Relaxed structures from a DFT study of O on N's site next to Zn on Ga's site in GaN (P63mc)

They can include metastable forms, forms that only their symmetry keeps from distorting, and reference structures, such as a clean host or a free molecule. Many lattices were held, and may come from another functional. Learned potentials proposed many of the starting structures, and made any amorphous part.

A supercell with the defect (77 Ga, 77 N, 1 O and 1 Zn atoms), relaxed in r2SCAN:
156
Lattice="11.1438 -2.7574 5.1846 -1.592 -8.2721 10.3692 6.3679 -5.5148 -10.3692" pbc="T T T"
N 7.963 -6.432 -8.411
Ga 6.368 -7.353 -7.778
N 6.371 -7.35 -5.821
N 9.553 -7.354 -5.824
N 12.738 -7.356 -5.828
N 4.778 -4.596 -5.822
Ga 6.37 -9.191 -5.185
Ga 4.775 -6.435 -5.186
Ga 7.962 -6.436 -5.19
Ga 11.147 -6.435 -5.188
N 6.368 -9.192 -3.23
N 9.55 -9.191 -3.232
N 12.736 -9.192 -3.228
N 15.92 -9.191 -3.23
N 4.775 -6.434 -3.231
N 7.959 -6.436 -3.223
N 11.145 -6.439 -3.241
N 3.183 -3.676 -3.232
N 6.365 -3.676 -3.223
Ga 7.958 -4.596 -2.656
Ga 4.772 -10.116 -2.596
Ga 7.958 -10.113 -2.594
Ga 11.144 -10.109 -2.592
Ga 14.33 -10.112 -2.592
Ga 6.361 -7.359 -2.597
Ga 9.56 -7.354 -2.598
Ga 12.736 -7.353 -2.589
Ga 15.919 -7.352 -2.594
Ga 4.768 -4.597 -2.598
O 7.86 -4.652 -0.682
N 11.192 -4.634 -0.664
N 6.368 -12.867 -0.639
N 4.775 -10.111 -0.64
N 7.961 -10.108 -0.639
N 11.14 -10.103 -0.639
N 14.33 -10.113 -0.639
N 3.182 -7.354 -0.64
N 6.362 -7.353 -0.642
N 12.742 -7.366 -0.638
N 9.549 -7.338 -0.644
N 4.772 -4.601 -0.642
N 3.188 -1.839 -0.638
Ga 4.776 -11.951 0.003
Ga 14.329 -11.952 -0.004
Ga 7.959 -11.95 -0.001
Ga 11.142 -11.943 0.002
Ga 6.363 -9.201 0.001
Ga 9.552 -9.188 0
Ga 12.74 -9.194 0.001
Ga 7.954 -6.488 0.012
Ga 4.767 -6.439 0.004
Ga 11.157 -6.425 0.001
Ga 14.326 -6.433 -0.004
Ga 3.174 -3.676 0
Ga 6.317 -3.652 0.012
Ga 1.594 -0.917 0.004
N 7.957 -6.424 1.941
N 6.373 -3.684 1.942
N 9.555 -14.708 1.953
N 4.779 -11.948 1.959
N 7.96 -11.948 1.954
N 11.141 -11.946 1.954
N 14.327 -11.949 1.952
N 3.184 -9.192 1.952
N 6.369 -9.19 1.953
N 9.55 -9.186 1.952
N 12.736 -9.193 1.953
N 1.592 -6.434 1.953
N 4.774 -6.435 1.953
N 11.146 -6.434 1.955
N 3.185 -3.677 1.953
N 9.545 -3.68 2.019
Ga 6.37 -12.866 2.597
Ga 9.552 -12.866 2.592
Ga 12.734 -12.868 2.591
Ga 4.775 -10.108 2.593
Ga 7.962 -10.11 2.593
Ga 11.143 -10.108 2.591
Ga 14.325 -10.113 2.59
Ga 3.179 -7.355 2.594
Ga 6.365 -7.351 2.592
Ga 12.734 -7.353 2.591
Ga 9.557 -7.345 2.591
Ga 1.59 -4.597 2.595
Ga 4.774 -4.598 2.593
Ga 7.973 -4.588 2.604
Ga 11.136 -4.591 2.597
Ga 3.185 -1.838 2.592
Ga 6.375 -1.836 2.589
N 9.552 -12.867 4.546
N 12.735 -12.867 4.544
N 1.606 -10.109 4.546
N 4.781 -10.109 4.547
N 7.963 -10.11 4.546
N 11.144 -10.108 4.541
N 3.185 -7.351 4.546
N 6.37 -7.351 4.541
N 12.735 -7.355 4.545
N 9.55 -7.349 4.542
N 1.594 -4.596 4.547
N 4.778 -4.594 4.543
N 14.327 -15.618 4.559
N 6.371 -12.866 4.555
N 7.953 -4.599 4.558
N 11.152 -4.598 4.559
Ga 12.734 -14.705 5.188
Ga 14.326 -11.952 5.183
Ga 4.774 -11.946 5.178
Ga 7.966 -11.946 5.188
Ga 11.146 -11.947 5.183
Ga 3.187 -9.189 5.186
Ga 6.371 -9.188 5.182
Ga 9.554 -9.188 5.184
Ga 12.733 -9.192 5.185
Ga 1.586 -6.437 5.184
Ga 4.776 -6.434 5.184
Ga 7.959 -6.434 5.191
Ga 11.144 -6.434 5.187
Ga 3.185 -3.679 5.183
Ga 6.368 -3.678 5.192
Ga 9.553 -3.676 5.181
N 12.734 -14.705 7.141
N 11.146 -11.946 7.13
N 3.185 -9.191 7.14
N 6.364 -9.187 7.129
N 9.555 -9.19 7.13
N 1.59 -6.435 7.138
N 4.775 -6.432 7.137
N 7.96 -6.437 7.142
N 11.145 -6.435 7.14
N 7.958 -11.949 7.153
Ga 9.562 -12.874 7.788
Ga 12.733 -12.866 7.779
Ga 1.589 -10.108 7.775
Ga 4.779 -10.102 7.771
Ga 7.96 -10.097 7.787
Ga 11.141 -10.112 7.777
Ga -0.005 -7.356 7.772
Ga 3.183 -7.35 7.775
Ga 6.367 -7.352 7.781
Ga 9.553 -7.355 7.78
N 4.786 -10.117 9.726
N 11.143 -10.112 9.73
N 7.951 -10.048 9.705
N 3.185 -7.354 9.73
N 6.358 -7.34 9.732
N 9.56 -7.343 9.731
Ga 11.141 -11.96 10.363
Zn 8.056 -11.892 10.41
Ga 3.185 -9.189 10.37
Ga 6.382 -9.185 10.37
Ga 9.542 -9.191 10.364
N 11.143 -11.951 12.322
N 6.368 -9.188 12.324
N 9.549 -9.192 12.323
Ga 7.957 -10.12 12.967

A supercell with the defect (77 Ga, 78 N and 1 Zn atoms, charge -1), relaxed in r2SCAN:
156
Lattice="11.1438 -2.7574 5.1846 -1.592 -8.2721 10.3692 6.3679 -5.5148 -10.3692" pbc="T T T"
N 7.96 -6.436 -8.416
Ga 6.368 -7.353 -7.777
N 6.373 -7.352 -5.826
N 9.554 -7.353 -5.827
N 12.736 -7.352 -5.828
N 4.779 -4.594 -5.823
Ga 6.369 -9.192 -5.185
Ga 9.553 -9.19 -5.176
Ga 4.781 -6.434 -5.181
Ga 7.962 -6.434 -5.184
Ga 11.145 -6.432 -5.185
N 6.364 -9.19 -3.24
N 9.552 -9.192 -3.233
N 12.74 -9.189 -3.24
N 15.92 -9.191 -3.232
N 4.778 -6.433 -3.229
N 7.957 -6.433 -3.239
N 11.148 -6.433 -3.24
N 3.184 -3.677 -3.23
N 6.368 -3.676 -3.231
Ga 4.777 -10.107 -2.591
Ga 7.959 -10.11 -2.575
Ga 11.145 -10.11 -2.575
Ga 14.325 -10.107 -2.587
Ga 6.371 -7.355 -2.591
Ga 9.552 -7.353 -2.575
Ga 12.733 -7.355 -2.591
Ga 15.921 -7.352 -2.592
Ga 4.776 -4.595 -2.593
Ga 7.958 -4.6 -2.587
N 7.902 -10.143 -0.661
N 11.203 -10.143 -0.661
N 9.553 -7.286 -0.661
N 6.361 -12.881 -0.638
N 4.76 -10.11 -0.639
N 14.345 -10.109 -0.637
N 3.185 -7.352 -0.638
N 6.367 -7.352 -0.639
N 12.74 -7.352 -0.639
N 4.774 -4.595 -0.639
N 7.95 -4.583 -0.636
N 11.155 -4.584 -0.636
N 3.184 -1.84 -0.638
Ga 4.778 -11.948 -0.004
Ga 7.956 -11.934 -0.006
Ga 11.147 -11.935 -0.005
Ga 14.327 -11.948 -0.004
Ga 6.378 -9.203 -0.006
Zn 9.551 -9.192 0.007
Ga 12.727 -9.202 -0.005
Ga 4.78 -6.437 -0.002
Ga 7.974 -6.44 -0.005
Ga 11.131 -6.44 -0.005
Ga 14.324 -6.436 0
Ga 3.183 -3.678 -0.002
Ga 6.365 -3.674 0.001
Ga 9.553 -3.682 -0.004
Ga 1.59 -0.922 0
N 9.551 -14.705 1.953
N 7.957 -11.951 1.954
N 11.145 -11.951 1.955
N 4.775 -11.949 1.953
N 14.327 -11.949 1.952
N 3.181 -9.192 1.954
N 6.365 -9.193 1.954
N 9.551 -9.192 2.028
N 12.739 -9.193 1.955
N 1.594 -6.432 1.955
N 4.776 -6.434 1.953
N 7.959 -6.432 1.955
N 11.144 -6.432 1.956
N 3.184 -3.676 1.951
N 6.366 -3.675 1.954
N 9.552 -3.677 1.953
Ga 6.371 -12.866 2.59
Ga 9.551 -12.86 2.587
Ga 12.732 -12.866 2.59
Ga 4.779 -10.108 2.591
Ga 7.972 -10.104 2.591
Ga 11.132 -10.104 2.591
Ga 14.326 -10.109 2.59
Ga 3.184 -7.354 2.591
Ga 6.373 -7.356 2.587
Ga 9.551 -7.367 2.591
Ga 12.731 -7.357 2.588
Ga 1.592 -4.594 2.594
Ga 4.774 -4.596 2.591
Ga 7.96 -4.599 2.589
Ga 11.144 -4.599 2.591
Ga 3.185 -1.837 2.591
Ga 6.367 -1.837 2.589
N 14.326 -15.626 4.546
N 6.367 -12.869 4.544
N 9.55 -12.867 4.544
N 12.731 -12.87 4.546
N 1.595 -10.109 4.548
N 4.775 -10.11 4.546
N 3.185 -7.353 4.542
N 6.369 -7.353 4.544
N 12.735 -7.353 4.546
N 1.595 -4.593 4.544
N 4.776 -4.595 4.542
N 7.959 -4.594 4.544
N 11.142 -4.598 4.546
N 7.951 -10.116 4.559
N 11.151 -10.115 4.559
N 9.55 -7.345 4.559
Ga 12.734 -14.707 5.185
Ga 7.958 -11.95 5.187
Ga 11.142 -11.95 5.187
Ga 4.778 -11.949 5.185
Ga 14.323 -11.949 5.183
Ga 3.185 -9.19 5.186
Ga 6.369 -9.191 5.188
Ga 9.551 -9.193 5.174
Ga 12.736 -9.192 5.185
Ga 1.593 -6.432 5.184
Ga 4.778 -6.435 5.184
Ga 7.959 -6.432 5.187
Ga 11.143 -6.436 5.186
Ga 6.367 -3.676 5.184
Ga 9.551 -3.677 5.184
N 12.737 -14.706 7.138
N 7.959 -11.953 7.142
N 11.144 -11.951 7.141
N 3.184 -9.192 7.139
N 6.367 -9.192 7.141
N 9.551 -9.192 7.135
N 1.593 -6.437 7.129
N 4.776 -6.438 7.13
N 7.957 -6.432 7.141
N 11.145 -6.434 7.14
Ga 9.551 -12.873 7.782
Ga 12.735 -12.869 7.779
Ga 1.592 -10.11 7.777
Ga 4.775 -10.11 7.779
Ga 7.96 -10.112 7.775
Ga 11.143 -10.11 7.773
Ga 0.005 -7.35 7.78
Ga 6.364 -7.351 7.783
Ga 9.55 -7.353 7.774
Ga 3.184 -7.347 7.779
N 4.773 -10.108 9.732
N 7.964 -10.113 9.73
N 11.147 -10.106 9.727
N 3.183 -7.354 9.73
N 6.375 -7.367 9.733
N 9.554 -7.354 9.727
Ga 11.147 -11.945 10.371
Ga 3.183 -9.185 10.37
Ga 6.371 -9.195 10.369
Ga 9.553 -9.191 10.369
N 11.145 -11.948 12.324
N 6.369 -9.193 12.323
N 9.553 -9.191 12.323
Ga 7.961 -10.112 12.961
